Relaxed crystal structures

CsGaGeO4 (P63), relaxed in r2SCAN+rVV10:
{"group": "P6_3", "cell": {"a": 5.471, "c": 9.297}, "sites": [["Cs", "2a", 0, 0, 0], ["Ga", "2b", "1/3", "2/3", 0.1904], ["Ge", "2b", "1/3", "2/3", 0.8065], ["O", "2b", "1/3", "2/3", 0.9936], ["O", "6c", 0.01, 0.6219, 0.7478]]}

CsGa19Ge17Te18 (R3m), relaxed in r2SCAN+rVV10:
{"group": "R3m", "cell": {"a": 12.194, "c": 41.921}, "sites": [["Cs", "3a", 0, 0, 0.1667], ["Ga", "3a", 0, 0, 0.0092], ["Ge", "3a", 0, 0, 0.3431], ["Ge", "3a", 0, 0, 0.6762], ["Ge", "18c", 0.3319, -0.0013, 0.0092], ["Ga", "3a", 0, 0, 0.0664], ["Ga", "3a", 0, 0, 0.4012], ["Ga", "3a", 0, 0, 0.7341], ["Ga", "18c", 0.3344, -0.0008, 0.0671], ["Te", "9b", 0.8871, 0.1129, 0.097], ["Te", "9b", 0.222, 0.778, 0.0977], ["Te", "9b", 0.5555, 0.4445, 0.0975], ["Ge", "9b", 0.1099, 0.8901, 0.9913], ["Ge", "9b", 0.4447, 0.5553, 0.9913], ["Ge", "9b", 0.778, 0.222, 0.9909], ["Ga", "9b", 0.1098, 0.8902, 0.9336], ["Ga", "9b", 0.4451, 0.5549, 0.9334], ["Ga", "9b", 0.7783, 0.2217, 0.9329], ["Te", "9b", 0.8891, 0.1109, 0.9027], ["Te", "9b", 0.2216, 0.7784, 0.9039], ["Te", "9b", 0.5555, 0.4445, 0.9029]]}

CsGa27Ge25Te26 (R3), relaxed in r2SCAN+rVV10:
{"group": "R3", "cell": {"a": 14.634, "c": 39.805}, "sites": [["Cs", "3a", 0, 0, 0.5], ["Ga", "3a", 0, 0, 0.3404], ["Ge", "9b", 0.0745, 0.3075, 0.3422], ["Ge", "9b", 0.1524, 0.6161, 0.344], ["Ge", "9b", 0.3092, 0.2293, 0.3425], ["Ge", "9b", 0.5391, 0.1556, 0.3436], ["Ge", "3a", 0, 0, 0.6591], ["Ge", "9b", 0.0795, 0.3091, 0.6571], ["Ge", "9b", 0.1552, 0.6165, 0.6559], ["Ge", "9b", 0.3096, 0.2319, 0.6575], ["Ge", "9b", 0.5388, 0.1541, 0.6559], ["Ga", "3a", 0, 0, 0.4006], ["Ga", "9b", 0.0757, 0.311, 0.4031], ["Ga", "9b", 0.1529, 0.6158, 0.4051], ["Ga", "9b", 0.3125, 0.2316, 0.4034], ["Ga", "9b", 0.5394, 0.1553, 0.4049], ["Ga", "3a", 0, 0, 0.5987], ["Ga", "9b", 0.0827, 0.3146, 0.5963], ["Ga", "9b", 0.1551, 0.615, 0.5946], ["Ga", "9b", 0.3131, 0.2367, 0.5966], ["Ga", "9b", 0.5357, 0.1507, 0.595], ["Te", "3a", 0, 0, 0.1041], ["Te", "9b", 0.0767, 0.308, 0.1031], ["Te", "9b", 0.1496, 0.6142, 0.0994], ["Te", "9b", 0.3062, 0.2302, 0.1032], ["Te", "9b", 0.5376, 0.1537, 0.103], ["Te", "3a", 0, 0, 0.8955], ["Te", "9b", 0.0746, 0.305, 0.8956], ["Te", "9b", 0.1543, 0.6159, 0.8967], ["Te", "9b", 0.3081, 0.2322, 0.8966], ["Te", "9b", 0.536, 0.1509, 0.9015]]}

CsGa25Ge23Te24 (R3), relaxed in r2SCAN+rVV10:
{"group": "R3", "cell": {"a": 14.072, "c": 40.676}, "sites": [["Cs", "3a", 0, 0, 0.1667], ["Ga", "3a", 0, 0, 0.007], ["Ge", "3a", 0, 0, 0.3425], ["Ge", "3a", 0, 0, 0.6752], ["Ge", "9b", 0.1651, 0.832, 0.0087], ["Ge", "9b", 0.8302, 0.1641, 0.0086], ["Ge", "9b", 0.4998, 0.0009, 0.0095], ["Ga", "3a", 0, 0, 0.0661], ["Ga", "3a", 0, 0, 0.4023], ["Ga", "3a", 0, 0, 0.7351], ["Ga", "9b", 0.1667, 0.8308, 0.0683], ["Ga", "9b", 0.8291, 0.1658, 0.0683], ["Ga", "9b", 0.4998, 0.0006, 0.0693], ["Te", "9b", 0.1699, 0.0008, 0.0978], ["Te", "9b", 0.4998, 0.6667, 0.0999], ["Te", "9b", 0.8321, 0.3326, 0.0999], ["Te", "9b", 0.6661, -0.0006, 0.1003], ["Ge", "9b", 0.8338, -0.0001, 0.9893], ["Ge", "9b", 0.5011, 0.3345, 0.9891], ["Ge", "9b", 0.166, 0.6656, 0.9904], ["Ge", "9b", 0.3327, 0.0012, 0.9905], ["Ga", "9b", 0.8301, -0.0009, 0.9298], ["Ga", "9b", 0.5009, 0.3354, 0.9293], ["Ga", "9b", 0.1629, 0.6654, 0.931], ["Ga", "9b", 0.3327, 0.0065, 0.9309], ["Te", "9b", 0.1663, 0.0008, 0.8989], ["Te", "9b", 0.5039, 0.6678, 0.902], ["Te", "9b", 0.8325, 0.3315, 0.8985], ["Te", "9b", 0.664, -0.0007, 0.8976]]}

RbGa25Ge23Te24 (R3), relaxed in r2SCAN+rVV10:
{"group": "R3", "cell": {"a": 14.072, "c": 39.084}, "sites": [["Rb", "3a", 0, 0, 0.1667], ["Ga", "3a", 0, 0, 0.0068], ["Ge", "3a", 0, 0, 0.3427], ["Ge", "3a", 0, 0, 0.6754], ["Ge", "9b", 0.1651, 0.8321, 0.0088], ["Ge", "9b", 0.8302, 0.1641, 0.0087], ["Ge", "9b", 0.4998, 0.001, 0.0097], ["Ga", "3a", 0, 0, 0.0682], ["Ga", "3a", 0, 0, 0.405], ["Ga", "3a", 0, 0, 0.7378], ["Ga", "9b", 0.1667, 0.8306, 0.0709], ["Ga", "9b", 0.8288, 0.1657, 0.0708], ["Ga", "9b", 0.4995, 0.0007, 0.0719], ["Te", "9b", 0.1701, 0.0008, 0.1014], ["Te", "9b", 0.4998, 0.6667, 0.1039], ["Te", "9b", 0.832, 0.3325, 0.1039], ["Te", "9b", 0.6659, -0.0007, 0.1042], ["Ge", "9b", 0.8337, -0.0001, 0.9886], ["Ge", "9b", 0.5012, 0.3345, 0.9885], ["Ge", "9b", 0.166, 0.6656, 0.9899], ["Ge", "9b", 0.3327, 0.0012, 0.9899], ["Ga", "9b", 0.83, -0.001, 0.9266], ["Ga", "9b", 0.5009, 0.3355, 0.9262], ["Ga", "9b", 0.1629, 0.6653, 0.928], ["Ga", "9b", 0.3325, 0.007, 0.9279], ["Te", "9b", 0.1664, 0.0009, 0.8944], ["Te", "9b", 0.5043, 0.6679, 0.898], ["Te", "9b", 0.8323, 0.3313, 0.8941], ["Te", "9b", 0.6638, -0.0008, 0.8932]]}

CsGa27Ge25Te26 (P3), relaxed in r2SCAN+rVV10:
{"group": "P3", "cell": {"a": 14.634, "c": 13.431}, "sites": [["Cs", "1a", 0, 0, 0.5], ["Ga", "1a", 0, 0, 0.0222], ["Ge", "3d", 0.0753, 0.3085, 0.0256], ["Ge", "3d", 0.1541, 0.6154, 0.0284], ["Ge", "3d", 0.3095, 0.2312, 0.0252], ["Ge", "3d", 0.5381, 0.1543, 0.0257], ["Ga", "1a", 0, 0, 0.2007], ["Ga", "3d", 0.0764, 0.3111, 0.2061], ["Ga", "3d", 0.1542, 0.6151, 0.2095], ["Ga", "3d", 0.3119, 0.2331, 0.2056], ["Ga", "3d", 0.5384, 0.1542, 0.207], ["Te", "1c", "2/3", "1/3", 0.3012], ["Te", "3d", 0.744, 0.6409, 0.3017], ["Te", "3d", 0.8163, 0.9476, 0.2953], ["Te", "3d", 0.9738, 0.5626, 0.3023], ["Te", "3d", 0.2053, 0.4873, 0.3037], ["Te", "1c", "2/3", "1/3", 0.6892], ["Te", "3d", 0.7426, 0.6397, 0.6895], ["Te", "3d", 0.8171, 0.9475, 0.7036], ["Te", "3d", 0.9748, 0.5646, 0.6912], ["Te", "3d", 0.2053, 0.4879, 0.6924], ["Ga", "1b", "1/3", "2/3", 0.7872], ["Ga", "3d", 0.4109, 0.9749, 0.7854], ["Ga", "3d", 0.488, 0.2824, 0.7844], ["Ga", "3d", 0.6345, 0.8954, 0.7901], ["Ga", "3d", 0.8676, 0.8144, 0.7914], ["Ge", "1b", "1/3", "2/3", 0.9685], ["Ge", "3d", 0.4114, 0.9742, 0.9666], ["Ge", "3d", 0.4882, 0.2832, 0.9656], ["Ge", "3d", 0.6404, 0.8966, 0.9703], ["Ge", "3d", 0.872, 0.8204, 0.9705]]}

CsGa27Ge25Te26 (P1), no spin, relaxed in r2SCAN+rVV10:
{"group": "P1", "cell": {"a": 13.001, "b": 14.642, "c": 14.645, "alpha": 60.01, "beta": 82.57, "gamma": 79.97}, "sites": [["Cs", "1a", 0, 0, 0], ["Ga", "1a", 0.2731, 0.2473, 0.4962], ["Ga", "1a", 0.2733, 0.4791, 0.1907], ["Ga", "1a", 0.2744, 0.1702, 0.2679], ["Ga", "1a", 0.2742, 0.553, 0.4219], ["Ga", "1a", 0.2761, 0.4004, 0.9599], ["Ga", "1a", 0.2793, 0.6303, 0.6522], ["Ga", "1a", 0.2786, 0.9385, 0.5756], ["Ga", "1a", 0.2823, 0.3323, 0.7205], ["Ga", "1a", 0.2831, 0.8566, 0.355], ["Ga", "1a", 0.2854, 0.7002, 0.8796], ["Ga", "1a", 0.2848, 0.776, 0.1185], ["Ga", "1a", 0.2855, 0.0163, 0.7976], ["Ga", "1a", 0.2858, 0.0956, 0.0381], ["Ga", "1a", 0.5265, 0.9312, 0.9724], ["Ga", "1a", 0.7133, 0.2993, 0.1197], ["Ga", "1a", 0.714, 0.9037, 0.9618], ["Ga", "1a", 0.7152, 0.9812, 0.1995], ["Ga", "1a", 0.7161, 0.1421, 0.645], ["Ga", "1a", 0.7158, 0.219, 0.882], ["Ga", "1a", 0.7169, 0.6668, 0.2789], ["Ga", "1a", 0.7192, 0.3693, 0.3468], ["Ga", "1a", 0.7199, 0.0607, 0.4243], ["Ga", "1a", 0.723, 0.5999, 0.0385], ["Ga", "1a", 0.7243, 0.4454, 0.5777], ["Ga", "1a", 0.7247, 0.8283, 0.7326], ["Ga", "1a", 0.7253, 0.5204, 0.8087], ["Ga", "1a", 0.7254, 0.751, 0.5037], ["Ge", "1a", 0.4637, 0.2235, 0.4862], ["Ge", "1a", 0.4639, 0.4545, 0.1806], ["Ge", "1a", 0.4649, 0.1448, 0.2594], ["Ge", "1a", 0.465, 0.5273, 0.4141], ["Ge", "1a", 0.4667, 0.3775, 0.9494], ["Ge", "1a", 0.4703, 0.6056, 0.6426], ["Ge", "1a", 0.4696, 0.9129, 0.5653], ["Ge", "1a", 0.4711, 0.3, 0.7172], ["Ge", "1a", 0.4718, 0.8339, 0.3376], ["Ge", "1a", 0.4727, 0.7586, 0.1039], ["Ge", "1a", 0.4733, 0.9902, 0.7949], ["Ge", "1a", 0.4735, 0.0663, 0.0269], ["Ge", "1a", 0.4746, 0.682, 0.8718], ["Ge", "1a", 0.5241, 0.3178, 0.1278], ["Ge", "1a", 0.5265, 0.009, 0.2052], ["Ge", "1a", 0.527, 0.1638, 0.661], ["Ge", "1a", 0.527, 0.241, 0.896], ["Ge", "1a", 0.5281, 0.3937, 0.3563], ["Ge", "1a", 0.5277, 0.6967, 0.2828], ["Ge", "1a", 0.5291, 0.0858, 0.4344], ["Ge", "1a", 0.5322, 0.6224, 0.0502], ["Ge", "1a", 0.5337, 0.4702, 0.5872], ["Ge", "1a", 0.534, 0.8551, 0.7399], ["Ge", "1a", 0.5349, 0.5456, 0.8182], ["Ge", "1a", 0.535, 0.7761, 0.5123], ["Te", "1a", 0.1736, 0.3121, 0.3221], ["Te", "1a", 0.1728, 0.619, 0.2479], ["Te", "1a", 0.1745, 0.3873, 0.5546], ["Te", "1a", 0.1755, 0.0795, 0.6302], ["Te", "1a", 0.1763, 0.234, 0.0927], ["Te", "1a", 0.1773, 0.5425, 0.0144], ["Te", "1a", 0.1776, 0.6938, 0.4796], ["Te", "1a", 0.1782, 0.0015, 0.4022], ["Te", "1a", 0.1784, 0.4651, 0.7845], ["Te", "1a", 0.1801, 0.7712, 0.708], ["Te", "1a", 0.197, 0.1595, 0.8568], ["Te", "1a", 0.1968, 0.8423, 0.9361], ["Te", "1a", 0.197, 0.9212, 0.1753], ["Te", "1a", 0.8021, 0.1566, 0.0637], ["Te", "1a", 0.8065, 0.0782, 0.8223], ["Te", "1a", 0.8067, 0.8372, 0.1443], ["Te", "1a", 0.8183, 0.2279, 0.2914], ["Te", "1a", 0.821, 0.3054, 0.5192], ["Te", "1a", 0.8204, 0.5339, 0.2147], ["Te", "1a", 0.821, 0.92, 0.3686], ["Te", "1a", 0.8207, 0.9973, 0.5972], ["Te", "1a", 0.8213, 0.4565, 0.9849], ["Te", "1a", 0.8237, 0.379, 0.7528], ["Te", "1a", 0.8241, 0.6109, 0.4457], ["Te", "1a", 0.825, 0.7644, 0.9063], ["Te", "1a", 0.8254, 0.6869, 0.6771]]}
